Relaxed crystal structures

ZnGeP2 (I-42d), relaxed in HSE06+D3:
{"group": "I-42d", "cell": {"a": 5.407, "c": 10.608}, "sites": [["P", "8d", 0.2438, 0.25, 0.125], ["Ge", "4a", 0, 0, 0], ["Zn", "4b", 0, 0, 0.5]]}

BaGeN2 (I-42d), relaxed in HSE06+D3:
{"group": "I-42d", "cell": {"a": 5.756, "c": 7.31}, "sites": [["N", "8d", 0.1304, 0.25, 0.125], ["Ge", "4a", 0, 0, 0], ["Ba", "4b", 0, 0, 0.5]]}

BaGeP2 (I-42d), relaxed in HSE06+D3:
{"group": "I-42d", "cell": {"a": 7.125, "c": 7.689}, "sites": [["P", "8d", 0.1565, 0.25, 0.125], ["Ge", "4a", 0, 0, 0], ["Ba", "4b", 0, 0, 0.5]]}

CdGeN2 (I-42d), relaxed in HSE06+D3:
{"group": "I-42d", "cell": {"a": 4.869, "c": 8.558}, "sites": [["N", "8d", 0.1829, 0.25, 0.125], ["Ge", "4a", 0, 0, 0], ["Cd", "4b", 0, 0, 0.5]]}

SnGeN2 (I-42d), relaxed in HSE06+D3:
{"group": "I-42d", "cell": {"a": 5.513, "c": 7.277}, "sites": [["N", "8d", 0.1522, 0.25, 0.125], ["Ge", "4a", 0, 0, 0], ["Sn", "4b", 0, 0, 0.5]]}

Al2GeSe (I-42d), relaxed in HSE06+D3:
{"group": "I-42d", "cell": {"a": 5.659, "c": 11.449}, "sites": [["Al", "8d", 0.2339, 0.25, 0.125], ["Ge", "4a", 0, 0, 0], ["Se", "4b", 0, 0, 0.5]]}
